Relaxed structures from a DFT study of Fe on Al's site in Al2O3 (R-3c)

They can include metastable forms and reference structures, such as a clean host or a free molecule. Learned potentials proposed many of the starting structures, and made any amorphous part.

A periodic cell (Al75FeO114, charge +1, net moment 2 μB), relaxed in HSE06:
190
Lattice="4.7529 10.9763 -4.3267 7.1293 -9.6043 -4.3267 -11.8822 -1.372 -4.3267" pbc="T T T"
O -0.724 -1.481 -11.9
O 1.672 0.123 -11.892
O -0.919 1.371 -11.899
Al -0.003 -0.001 -11.056
Al 0 -2.742 -10.578
Al -2.377 1.371 -10.576
Al 2.349 1.379 -10.549
O 3.303 0.013 -9.752
O -1.645 -5.379 -9.732
O -3.83 -4.118 -9.734
O 0.919 -4.118 -9.734
O -1.647 -2.858 -9.732
O 3.103 -2.856 -9.735
O -4.027 -1.261 -9.732
O 0.731 -1.256 -9.74
O 5.482 -1.26 -9.734
O -1.457 -0.002 -9.735
O -4.027 1.259 -9.735
O 0.717 1.263 -9.732
O 5.484 1.263 -9.744
O -1.653 2.856 -9.734
O 3.105 2.851 -9.744
O -3.835 4.118 -9.731
O 0.92 4.113 -9.736
O -1.651 5.377 -9.734
Al -4.756 -5.487 -8.892
Al -0.009 -5.46 -8.877
Al -2.376 -1.373 -8.895
Al 2.377 -1.369 -8.897
Al 7.132 -1.378 -8.888
Al -4.752 2.744 -8.904
Al -0.008 2.747 -8.888
Al 4.753 2.744 -8.894
Al -2.375 6.859 -8.892
Al -4.761 -8.23 -8.412
Al -2.387 -4.114 -8.412
Al 2.378 -4.112 -8.411
Al -4.748 -0.006 -8.418
Al -0.003 -0.002 -8.411
Al 4.756 0 -8.405
Al 9.508 0 -8.411
Al -2.377 4.118 -8.413
Al 2.374 4.115 -8.408
Al -4.748 8.226 -8.411
O -0.877 -9.573 -7.606
O -3.097 -8.353 -7.575
O -0.731 -6.768 -7.586
O -5.481 -6.748 -7.57
O -3.298 -5.491 -7.571
O 1.446 -5.489 -7.574
O -5.482 -4.226 -7.57
O -0.734 -4.242 -7.566
O 4.024 -4.228 -7.571
O -3.107 -2.632 -7.571
O 1.646 -2.633 -7.573
O 6.402 -2.632 -7.57
O -5.681 -1.362 -7.557
O -0.922 -1.376 -7.572
O 3.83 -1.37 -7.577
O 8.585 -1.369 -7.569
O -3.105 -0.113 -7.571
O 1.65 -0.111 -7.578
O 6.402 -0.11 -7.572
O -5.48 1.481 -7.568
O -0.727 1.482 -7.569
O 4.025 1.484 -7.576
O 8.777 1.485 -7.574
O -3.298 2.74 -7.572
O 1.455 2.744 -7.573
O 6.207 2.743 -7.574
O -5.489 3.992 -7.554
O -0.73 4.004 -7.57
O 4.025 4.003 -7.575
O 8.777 4.003 -7.574
O -7.857 5.602 -7.571
O -3.107 5.601 -7.57
O 1.648 5.6 -7.574
O -5.673 6.86 -7.57
O -0.923 6.861 -7.57
O -3.1 8.13 -7.57
Al -7.137 1.368 -6.803
Al -7.131 -6.86 -6.73
Al -2.393 -6.865 -6.724
Al 2.377 -6.842 -6.721
Al -4.753 -2.745 -6.729
Al 0 -2.743 -6.728
Al 4.752 -2.744 -6.731
Al 9.507 -2.735 -6.731
Al -2.369 1.366 -6.731
Al 2.375 1.371 -6.734
Al 7.13 1.372 -6.732
Al -4.754 5.488 -6.728
Al 0 5.488 -6.73
Al 4.752 5.489 -6.733
Al -2.354 9.59 -6.714
Al -7.145 -1.397 -6.265
Al -2.375 -1.375 -6.252
Al 2.374 -1.373 -6.251
Al -4.723 2.74 -6.264
Al 4.752 2.744 -6.253
Al -9.52 2.771 -6.261
Al 2.386 -9.62 -6.229
Al -4.757 -5.487 -6.248
Al 0.009 -5.481 -6.229
Al 4.754 -5.486 -6.248
Al 7.129 -1.373 -6.248
Al -0.002 2.744 -6.248
Al -2.377 6.855 -6.248
Al 2.376 6.861 -6.25
Al 7.129 6.861 -6.248
O 3.096 -8.121 -5.418
O 0.92 -6.862 -5.413
O 5.673 -6.86 -5.408
O -1.646 -5.608 -5.417
O 3.102 -5.599 -5.408
O 7.86 -5.601 -5.405
O -8.778 -4 -5.407
O -4.027 -4.005 -5.407
O 0.73 -4.002 -5.406
O 5.48 -4.003 -5.407
O -6.21 -2.738 -5.405
O -1.455 -2.748 -5.41
O 3.298 -2.742 -5.409
O -8.775 -1.474 -5.404
O -4.024 -1.485 -5.407
O 0.726 -1.483 -5.409
O 5.481 -1.483 -5.407
O -6.39 0.128 -5.407
O -1.653 0.111 -5.406
O 3.102 0.112 -5.412
O -8.58 1.361 -5.416
O -3.836 1.37 -5.406
O 0.92 1.373 -5.407
O 5.672 1.373 -5.406
O -6.425 2.616 -5.396
O -1.652 2.632 -5.407
O 3.104 2.632 -5.407
O -4.031 4.222 -5.406
O 0.727 4.226 -5.406
O 5.479 4.227 -5.406
O -1.456 5.487 -5.407
O 3.298 5.488 -5.409
O 0.728 6.746 -5.408
O 5.482 6.748 -5.404
O 3.106 8.344 -5.408
O 0.923 9.598 -5.405
Al 4.751 -8.232 -4.568
Al -2.376 -4.118 -4.568
Al 2.379 -4.113 -4.563
Al -9.535 -0.013 -4.569
Al -4.722 -0.011 -4.555
Al -0.003 -0.002 -4.569
Al 4.75 -0.002 -4.579
Al -2.377 4.117 -4.565
Al 2.374 4.118 -4.577
Al 4.753 8.235 -4.568
Fe -7.128 1.359 -4.165
Al 2.375 -6.859 -4.081
Al -4.75 -2.75 -4.085
Al -0.002 -2.744 -4.085
Al 4.752 -2.746 -4.087
Al -2.371 1.38 -4.084
Al 2.366 1.369 -4.094
Al -0.002 5.488 -4.086
Al 4.753 5.497 -4.092
O -5.492 1.277 -3.273
O 1.647 -5.377 -3.244
O -0.922 -4.118 -3.248
O 3.83 -4.116 -3.243
O -3.104 -2.854 -3.245
O 1.646 -2.857 -3.243
O -5.475 -1.254 -3.246
O -0.73 -1.26 -3.245
O 4.02 -1.26 -3.245
O -3.305 0.009 -3.239
O 1.454 0 -3.244
O -0.727 1.262 -3.245
O 4.019 1.255 -3.248
O -3.109 2.856 -3.244
O 1.658 2.856 -3.233
O -0.921 4.116 -3.244
O 3.832 4.121 -3.244
O 1.651 5.38 -3.245
Al -2.373 -1.376 -2.401
Al 2.367 -1.375 -2.405
Al -0.002 2.745 -2.403
Al -0.005 -0.001 -1.927
O 0.923 -1.366 -1.077
O -1.652 -0.111 -1.084
O 0.724 1.484 -1.083

A periodic cell (Al75FeO114, net moment 5 μB), relaxed in HSE06:
190
Lattice="4.7529 10.9763 -4.3267 7.1293 -9.6043 -4.3267 -11.8822 -1.372 -4.3267" pbc="T T T"
O -0.732 -1.487 -11.897
O 1.626 0.102 -11.901
O -0.923 1.375 -11.896
Al -0.01 -0.003 -11.056
Al -0.002 -2.741 -10.578
Al -2.378 1.374 -10.574
Al 2.365 1.358 -10.569
O -1.653 -5.374 -9.736
O -3.834 -4.114 -9.734
O 0.923 -4.107 -9.737
O -1.651 -2.853 -9.737
O 3.104 -2.857 -9.733
O -4.025 -1.26 -9.737
O 0.725 -1.26 -9.732
O 5.48 -1.266 -9.733
O -1.458 0.001 -9.735
O 3.294 -0.009 -9.72
O -4.026 1.261 -9.737
O 0.723 1.26 -9.732
O 5.481 1.261 -9.742
O -1.649 2.856 -9.733
O 3.103 2.855 -9.742
O -3.831 4.116 -9.737
O 0.916 4.119 -9.733
O -1.652 5.377 -9.733
Al -4.753 -5.486 -8.892
Al 0 -5.469 -8.902
Al -2.378 -1.371 -8.894
Al 2.373 -1.377 -8.888
Al 7.129 -1.374 -8.89
Al -4.755 2.744 -8.897
Al -0.003 2.745 -8.89
Al 4.752 2.744 -8.894
Al -2.379 6.859 -8.892
Al -4.754 -8.229 -8.413
Al -2.377 -4.113 -8.411
Al 2.379 -4.117 -8.413
Al -4.755 0.001 -8.413
Al -0.001 0.001 -8.412
Al 4.749 -0.001 -8.407
Al 9.504 -0.001 -8.412
Al -2.377 4.115 -8.413
Al 2.377 4.12 -8.407
Al -4.756 8.231 -8.411
O -3.103 -8.344 -7.573
O -5.482 -6.748 -7.57
O -3.307 -5.481 -7.568
O 1.454 -5.49 -7.573
O -5.485 -4.226 -7.57
O -0.726 -4.204 -7.574
O 4.026 -4.227 -7.57
O -3.104 -2.631 -7.572
O 1.651 -2.632 -7.57
O 6.401 -2.633 -7.571
O -5.672 -1.381 -7.584
O -0.922 -1.367 -7.571
O 3.832 -1.374 -7.567
O 8.583 -1.372 -7.571
O -3.106 -0.111 -7.572
O 1.647 -0.112 -7.57
O 6.4 -0.111 -7.573
O -5.48 1.488 -7.579
O -0.728 1.485 -7.571
O 4.024 1.485 -7.573
O 8.779 1.483 -7.569
O -3.295 2.744 -7.572
O 1.456 2.745 -7.573
O 6.207 2.743 -7.573
O -5.475 4.011 -7.583
O -0.728 4.005 -7.571
O 4.026 4.004 -7.573
O 8.779 4.006 -7.567
O -7.857 5.599 -7.572
O -3.104 5.596 -7.57
O 1.646 5.6 -7.567
O -5.676 6.86 -7.572
O -0.922 6.859 -7.57
O -3.107 8.109 -7.567
O -0.968 -9.679 -7.548
O -0.77 -6.671 -7.547
Al -7.13 -6.86 -6.728
Al -2.403 -6.852 -6.714
Al 2.396 -6.842 -6.714
Al -4.752 -2.744 -6.732
Al 0.002 -2.734 -6.73
Al 4.753 -2.744 -6.729
Al 9.505 -2.742 -6.729
Al -7.13 1.372 -6.726
Al -2.375 1.371 -6.729
Al 2.375 1.372 -6.73
Al 7.13 1.372 -6.73
Al -4.754 5.489 -6.732
Al -0.001 5.488 -6.728
Al 4.752 5.489 -6.73
Al -2.371 9.578 -6.714
Al -7.13 -1.38 -6.26
Al -2.374 -1.372 -6.251
Al -9.513 2.748 -6.26
Al -4.747 2.748 -6.26
Al 4.752 2.744 -6.25
Al 2.394 -9.606 -6.242
Al -4.761 -5.482 -6.248
Al -0.008 -5.472 -6.242
Al 4.761 -5.485 -6.249
Al 2.378 -1.372 -6.248
Al 7.128 -1.372 -6.248
Al 0 2.744 -6.248
Al -2.379 6.851 -6.248
Al 2.375 6.858 -6.247
Al 7.129 6.86 -6.248
O -6.365 0.09 -5.452
O -8.622 1.351 -5.452
O -6.402 2.675 -5.452
O 3.113 -8.118 -5.394
O 0.92 -6.859 -5.415
O 5.674 -6.859 -5.406
O -1.656 -5.593 -5.394
O 3.108 -5.597 -5.406
O 7.854 -5.598 -5.408
O -8.78 -4.007 -5.407
O -4.028 -4.004 -5.406
O 0.729 -4.001 -5.406
O 5.481 -4.003 -5.407
O -6.21 -2.747 -5.408
O -1.455 -2.742 -5.405
O 3.297 -2.745 -5.406
O -8.779 -1.488 -5.409
O -4.019 -1.49 -5.41
O 0.729 -1.483 -5.408
O 5.479 -1.484 -5.41
O -1.647 0.112 -5.41
O 3.104 0.112 -5.41
O -3.828 1.374 -5.409
O 0.921 1.371 -5.41
O 5.674 1.372 -5.412
O -1.647 2.633 -5.407
O 3.103 2.632 -5.412
O -4.023 4.229 -5.408
O 0.727 4.229 -5.41
O 5.48 4.228 -5.412
O -1.455 5.486 -5.406
O 3.297 5.488 -5.41
O 0.726 6.749 -5.406
O 5.479 6.749 -5.41
O 3.104 8.342 -5.408
O 0.923 9.601 -5.405
Al 4.758 -8.232 -4.562
Al -2.38 -4.111 -4.562
Al 2.377 -4.115 -4.563
Al -9.523 -0.01 -4.575
Al -4.737 -0.009 -4.575
Al 0.001 0.001 -4.567
Al 4.753 0.001 -4.57
Al -2.375 4.115 -4.565
Al 2.376 4.115 -4.57
Al 4.752 8.231 -4.567
Al 2.379 -6.863 -4.08
Al -4.756 -2.746 -4.086
Al 0.001 -2.744 -4.085
Al 4.751 -2.743 -4.086
Al -2.374 1.371 -4.084
Al 2.377 1.373 -4.086
Al 0 5.489 -4.086
Al 4.753 5.487 -4.086
Fe -7.13 1.372 -4.017
O 4.027 1.257 -3.253
O 1.639 2.858 -3.257
O 3.827 4.116 -3.253
O 1.649 -5.378 -3.246
O -0.921 -4.114 -3.243
O 3.831 -4.116 -3.244
O -3.106 -2.858 -3.243
O 1.649 -2.857 -3.244
O -5.482 -1.259 -3.246
O -0.724 -1.262 -3.244
O 4.023 -1.262 -3.246
O -3.279 -0.014 -3.247
O 1.456 0.001 -3.245
O -5.393 1.258 -3.221
O -0.728 1.259 -3.245
O -3.094 2.86 -3.241
O -0.919 4.119 -3.243
O 1.647 5.379 -3.245
Al -2.37 -1.379 -2.403
Al 2.374 -1.373 -2.402
Al -0.001 2.743 -2.405
Al -0.003 -0.003 -1.924
O 0.919 -1.374 -1.083
O -1.648 -0.114 -1.078
O 0.718 1.481 -1.083

A periodic cell (Al75FeO114, charge -1, net moment 4 μB), relaxed in HSE06:
190
Lattice="4.7529 10.9763 -4.3267 7.1293 -9.6043 -4.3267 -11.8822 -1.372 -4.3267" pbc="T T T"
O -0.734 -1.486 -11.89
O 1.646 0.112 -11.9
O -0.92 1.374 -11.901
Al -0.001 -0.001 -11.056
Al 0.004 -2.744 -10.573
Al -2.375 1.373 -10.576
Al 2.376 1.371 -10.583
O -1.649 -5.372 -9.731
O -3.833 -4.107 -9.726
O 0.92 -4.119 -9.732
O -1.646 -2.854 -9.733
O 3.101 -2.857 -9.738
O -4.017 -1.259 -9.739
O 0.728 -1.262 -9.738
O 5.48 -1.259 -9.738
O -1.455 -0.002 -9.74
O 3.298 -0.001 -9.744
O -4.018 1.262 -9.734
O 0.726 1.26 -9.745
O 5.48 1.262 -9.739
O -1.649 2.86 -9.742
O 3.103 2.857 -9.746
O -3.831 4.115 -9.734
O 0.919 4.116 -9.74
O -1.651 5.379 -9.733
Al -4.758 -5.479 -8.885
Al 0 -5.491 -8.892
Al -2.373 -1.37 -8.89
Al 2.376 -1.368 -8.894
Al 7.124 -1.371 -8.89
Al -4.75 2.741 -8.892
Al 0.002 2.742 -8.897
Al 4.749 2.744 -8.896
Al -2.38 6.862 -8.892
Al -4.75 -8.226 -8.414
Al -2.374 -4.117 -8.412
Al 2.374 -4.115 -8.413
Al -4.756 -0.009 -8.408
Al 0.006 0.005 -8.409
Al 4.745 0.005 -8.409
Al 9.505 0.002 -8.411
Al -2.376 4.117 -8.414
Al 2.377 4.109 -8.411
Al -4.763 8.23 -8.414
O -0.922 -9.606 -7.574
O -3.103 -8.344 -7.575
O -0.726 -6.751 -7.575
O -5.485 -6.748 -7.564
O -3.296 -5.484 -7.566
O 1.457 -5.489 -7.572
O -5.481 -4.233 -7.567
O -0.725 -4.23 -7.572
O 4.019 -4.226 -7.57
O -3.091 -2.637 -7.567
O 1.646 -2.637 -7.575
O 6.401 -2.629 -7.57
O -5.626 -1.404 -7.574
O -0.918 -1.371 -7.572
O 3.837 -1.389 -7.596
O 8.58 -1.36 -7.567
O -3.102 -0.114 -7.571
O 1.655 -0.116 -7.588
O 6.398 -0.11 -7.572
O -5.458 1.491 -7.567
O -0.752 1.49 -7.605
O 4.027 1.491 -7.589
O 8.777 1.487 -7.572
O -3.293 2.749 -7.571
O 1.445 2.744 -7.592
O 6.215 2.744 -7.575
O -5.48 4.006 -7.571
O -0.733 4.01 -7.575
O 4.042 4.023 -7.606
O 8.778 4.006 -7.573
O -7.853 5.6 -7.567
O -3.106 5.599 -7.571
O 1.647 5.596 -7.572
O -5.673 6.855 -7.561
O -0.925 6.858 -7.571
O -3.108 8.119 -7.573
Al -7.131 -6.859 -6.73
Al -2.377 -6.86 -6.731
Al 2.377 -6.859 -6.729
Al -4.74 -2.753 -6.729
Al 0.001 -2.745 -6.726
Al 4.751 -2.74 -6.73
Al 9.505 -2.728 -6.729
Al -7.112 1.375 -6.729
Al -2.375 1.37 -6.732
Al 2.374 1.38 -6.678
Al 7.129 1.373 -6.726
Al -4.753 5.486 -6.728
Al -0.002 5.487 -6.726
Al 4.751 5.487 -6.733
Al -2.378 9.604 -6.73
Al 4.748 -5.481 -6.25
Al 2.378 -1.37 -6.258
Al -4.746 2.744 -6.25
Al -0.007 2.741 -6.264
Al 4.756 2.75 -6.262
Al -9.522 2.762 -6.251
Al 7.125 6.854 -6.25
Al 2.373 -9.601 -6.247
Al -4.755 -5.492 -6.248
Al 0 -5.49 -6.249
Al -7.108 -1.363 -6.25
Al -2.372 -1.372 -6.244
Al 7.125 -1.368 -6.244
Al -2.379 6.861 -6.249
Al 2.374 6.857 -6.246
O 3.145 0.079 -5.476
O 0.847 1.342 -5.5
O 3.121 2.709 -5.501
O 3.107 -8.12 -5.406
O 0.925 -6.863 -5.415
O 5.668 -6.856 -5.407
O -1.652 -5.6 -5.414
O 3.103 -5.599 -5.408
O 7.845 -5.583 -5.378
O -8.78 -4.013 -5.406
O -4.026 -4.009 -5.407
O 0.725 -4.013 -5.407
O 5.477 -4.001 -5.406
O -1.459 -2.753 -5.413
O 3.294 -2.75 -5.412
O -6.205 -2.746 -5.403
O -8.78 -1.489 -5.411
O -4.017 -1.489 -5.397
O 0.722 -1.499 -5.414
O 5.481 -1.483 -5.406
O -6.379 0.113 -5.372
O -1.655 0.11 -5.406
O -8.584 1.373 -5.414
O -3.829 1.373 -5.405
O 5.687 1.376 -5.413
O -6.396 2.634 -5.408
O -1.656 2.639 -5.413
O -4.025 4.229 -5.407
O 0.717 4.235 -5.413
O 5.49 4.231 -5.413
O -1.461 5.493 -5.407
O 3.299 5.495 -5.409
O 5.479 6.745 -5.405
O 0.721 6.754 -5.411
O 3.094 8.338 -5.397
O 0.916 9.606 -5.406
Al 4.755 -8.232 -4.566
Al -2.377 -4.12 -4.564
Al 2.372 -4.116 -4.564
Al -9.506 -0.002 -4.58
Al -4.742 -0.001 -4.557
Al 0.018 0.006 -4.568
Al 4.735 0.017 -4.562
Al -2.376 4.119 -4.565
Al 2.377 4.101 -4.578
Al 4.745 8.221 -4.556
Al 2.377 -6.862 -4.087
Al -4.757 -2.746 -4.085
Al -0.007 -2.738 -4.081
Al 4.749 -2.736 -4.088
Al -7.125 1.365 -4.088
Al -2.369 1.37 -4.089
Al 0.008 5.49 -4.082
Al 4.75 5.482 -4.089
Fe 2.351 1.387 -3.977
O 1.651 -5.384 -3.244
O -0.925 -4.118 -3.245
O 3.833 -4.118 -3.245
O -3.116 -2.866 -3.24
O 1.644 -2.881 -3.239
O -5.478 -1.264 -3.237
O -0.785 -1.289 -3.248
O 4.024 -1.267 -3.243
O 1.351 -0.151 -3.203
O -3.303 0.004 -3.24
O 4.19 1.238 -3.196
O -5.479 1.264 -3.235
O -0.731 1.264 -3.245
O -3.105 2.855 -3.245
O 1.586 3 -3.202
O -0.937 4.129 -3.24
O 3.836 4.115 -3.247
O 1.653 5.428 -3.248
Al -2.395 -1.381 -2.402
Al 2.375 -1.389 -2.4
Al -0.018 2.753 -2.396
Al -0.005 -0.032 -1.927
O -1.653 -0.115 -1.077
O 0.725 1.483 -1.09
O 0.909 -1.394 -1.044

A periodic cell (Al75FeO114, charge +1, net moment 2 μB), relaxed in DD-r2SCAN (32.2% exact exchange):
190
Lattice="4.7188 10.8976 -4.2966 7.0782 -9.5354 -4.2966 -11.797 -1.3622 -4.2966" pbc="T T T"
O -0.72 -1.471 -11.817
O 1.655 0.117 -11.81
O -0.912 1.361 -11.816
Al -0.004 -0.001 -10.978
Al 0.001 -2.722 -10.506
Al -2.359 1.361 -10.504
Al 2.336 1.367 -10.479
O -1.631 -5.344 -9.664
O -3.803 -4.089 -9.666
O 0.913 -4.088 -9.667
O -1.634 -2.839 -9.664
O 3.082 -2.835 -9.667
O -3.998 -1.254 -9.664
O 5.443 -1.251 -9.667
O 0.725 -1.249 -9.671
O -1.447 -0.002 -9.668
O 3.278 0.01 -9.681
O -3.997 1.25 -9.668
O 0.714 1.253 -9.664
O 5.444 1.255 -9.675
O -1.64 2.835 -9.667
O 3.082 2.83 -9.674
O -3.808 4.088 -9.664
O 0.912 4.084 -9.667
O -1.638 5.339 -9.666
Al -4.721 -5.449 -8.829
Al -0.005 -5.42 -8.821
Al -2.358 -1.364 -8.832
Al 2.36 -1.36 -8.833
Al 7.08 -1.367 -8.827
Al -4.717 2.724 -8.841
Al -0.008 2.726 -8.826
Al 4.719 2.724 -8.831
Al -2.359 6.81 -8.829
Al -4.727 -8.171 -8.354
Al -2.369 -4.086 -8.354
Al 2.363 -4.083 -8.354
Al -4.712 -0.006 -8.361
Al -0.002 -0.003 -8.353
Al 9.439 0.001 -8.354
Al -2.359 4.088 -8.355
Al -4.715 8.165 -8.353
Al 4.721 0 -8.348
Al 2.357 4.085 -8.349
O -0.883 -9.512 -7.547
O -3.078 -8.292 -7.521
O -5.442 -6.7 -7.518
O -0.725 -6.736 -7.537
O -3.272 -5.454 -7.518
O 1.435 -5.451 -7.523
O -5.442 -4.195 -7.517
O -0.728 -4.216 -7.513
O 3.995 -4.197 -7.518
O -3.084 -2.615 -7.518
O 1.634 -2.616 -7.52
O 6.356 -2.614 -7.518
O -5.639 -1.351 -7.503
O -0.914 -1.367 -7.52
O 3.804 -1.361 -7.523
O 8.524 -1.36 -7.517
O -3.082 -0.112 -7.518
O 1.638 -0.11 -7.524
O 6.356 -0.109 -7.519
O -5.439 1.469 -7.517
O -0.722 1.471 -7.517
O 3.996 1.473 -7.522
O 8.714 1.473 -7.522
O -3.272 2.72 -7.519
O 1.445 2.723 -7.519
O 6.164 2.724 -7.522
O -5.449 3.965 -7.503
O -0.724 3.976 -7.518
O 3.996 3.976 -7.522
O 8.714 3.975 -7.522
O -7.8 5.56 -7.518
O -3.085 5.56 -7.518
O 1.637 5.559 -7.522
O -5.631 6.81 -7.518
O -0.915 6.812 -7.518
O -3.079 8.071 -7.518
Al -7.082 1.363 -6.759
Al -7.08 -6.811 -6.683
Al -2.379 -6.818 -6.672
Al 2.362 -6.794 -6.676
Al -4.719 -2.725 -6.681
Al 0 -2.724 -6.681
Al 4.718 -2.724 -6.683
Al 9.439 -2.715 -6.684
Al -2.352 1.356 -6.684
Al 2.358 1.361 -6.685
Al 7.079 1.362 -6.685
Al -4.719 5.449 -6.681
Al 0 5.449 -6.683
Al 4.718 5.449 -6.685
Al -2.341 9.525 -6.669
Al 2.366 -9.55 -6.188
Al -4.724 -5.447 -6.205
Al 0.012 -5.44 -6.184
Al 4.721 -5.446 -6.205
Al -7.095 -1.386 -6.221
Al -2.357 -1.365 -6.209
Al 2.357 -1.363 -6.208
Al 7.079 -1.363 -6.206
Al -9.451 2.749 -6.219
Al -4.689 2.721 -6.22
Al -0.001 2.725 -6.205
Al 4.719 2.724 -6.21
Al -2.359 6.807 -6.205
Al 2.359 6.812 -6.208
Al 7.078 6.812 -6.206
O 3.074 -8.063 -5.381
O 0.912 -6.812 -5.376
O 5.632 -6.81 -5.37
O -1.633 -5.568 -5.381
O 3.08 -5.558 -5.372
O 7.805 -5.56 -5.367
O -8.714 -3.972 -5.369
O -3.997 -3.976 -5.37
O 0.727 -3.973 -5.369
O 5.442 -3.976 -5.37
O -6.166 -2.718 -5.368
O -1.445 -2.729 -5.374
O 3.274 -2.722 -5.371
O -8.712 -1.465 -5.367
O -3.995 -1.473 -5.37
O 0.721 -1.472 -5.371
O 5.443 -1.471 -5.368
O -6.35 0.133 -5.363
O -1.64 0.109 -5.368
O 3.081 0.111 -5.373
O -8.515 1.351 -5.371
O -3.809 1.36 -5.368
O 0.913 1.363 -5.368
O 5.631 1.363 -5.368
O -6.372 2.601 -5.363
O -1.639 2.613 -5.37
O 3.083 2.614 -5.368
O -4 4.192 -5.368
O 0.722 4.195 -5.369
O 5.441 4.196 -5.368
O -1.446 5.448 -5.37
O 3.274 5.449 -5.372
O 0.724 6.699 -5.37
O 5.443 6.701 -5.368
O 3.084 8.284 -5.371
O 0.915 9.53 -5.369
Al 4.716 -8.173 -4.536
Al -2.359 -4.089 -4.536
Al 2.363 -4.083 -4.53
Al -9.465 -0.017 -4.531
Al -4.686 -0.012 -4.522
Al -0.002 -0.002 -4.536
Al 4.717 -0.002 -4.545
Al -2.358 4.088 -4.532
Al 2.358 4.089 -4.544
Al 4.719 8.176 -4.536
Al 2.359 -6.81 -4.054
Al -4.717 -2.73 -4.057
Al -0.001 -2.724 -4.057
Al 4.719 -2.726 -4.059
Fe -7.08 1.355 -4.137
Al -2.352 1.37 -4.057
Al 2.35 1.359 -4.065
Al -0.002 5.45 -4.059
Al 4.72 5.458 -4.065
O 1.635 -5.339 -3.222
O -0.914 -4.089 -3.226
O 3.804 -4.086 -3.221
O -3.082 -2.833 -3.223
O 1.634 -2.835 -3.22
O -0.725 -1.251 -3.223
O 3.992 -1.251 -3.222
O -5.438 -1.244 -3.225
O -3.281 0.01 -3.217
O 1.444 0 -3.221
O 3.991 1.249 -3.222
O -5.455 1.269 -3.247
O -0.721 1.253 -3.222
O -3.086 2.836 -3.222
O 1.647 2.835 -3.209
O -0.912 4.086 -3.221
O 3.805 4.092 -3.223
O 1.639 5.342 -3.222
Al -2.357 -1.365 -2.384
Al 2.35 -1.366 -2.388
Al -0.001 2.725 -2.385
Al -0.004 -0.001 -1.913
O 0.916 -1.357 -1.07
O -1.64 -0.11 -1.076
O 0.72 1.472 -1.075
